Relaxed structures: Ba2CoCuN2

In Ba2CoCuN2, every Cu atom was replaced by Ag or Au. Each began in the structure of Ba2CoCuN2, and the atoms and the lattice relaxed within its symmetry.

Ba2CoAuN2 (Pmmm), held on the lattice of Ba2CoCuN2, spin-polarized, relaxed in r2SCAN (VASP):
{"group": "Pmmm", "cell": {"a": 3.642, "b": 3.798, "c": 8.352}, "sites": [["Au", "1f", 0.5, 0.5, 0], ["Ba", "2q", 0, 0, 0.258], ["Co", "1h", 0.5, 0.5, 0.5], ["N", "1b", 0.5, 0, 0], ["N", "1g", 0, 0.5, 0.5]]}
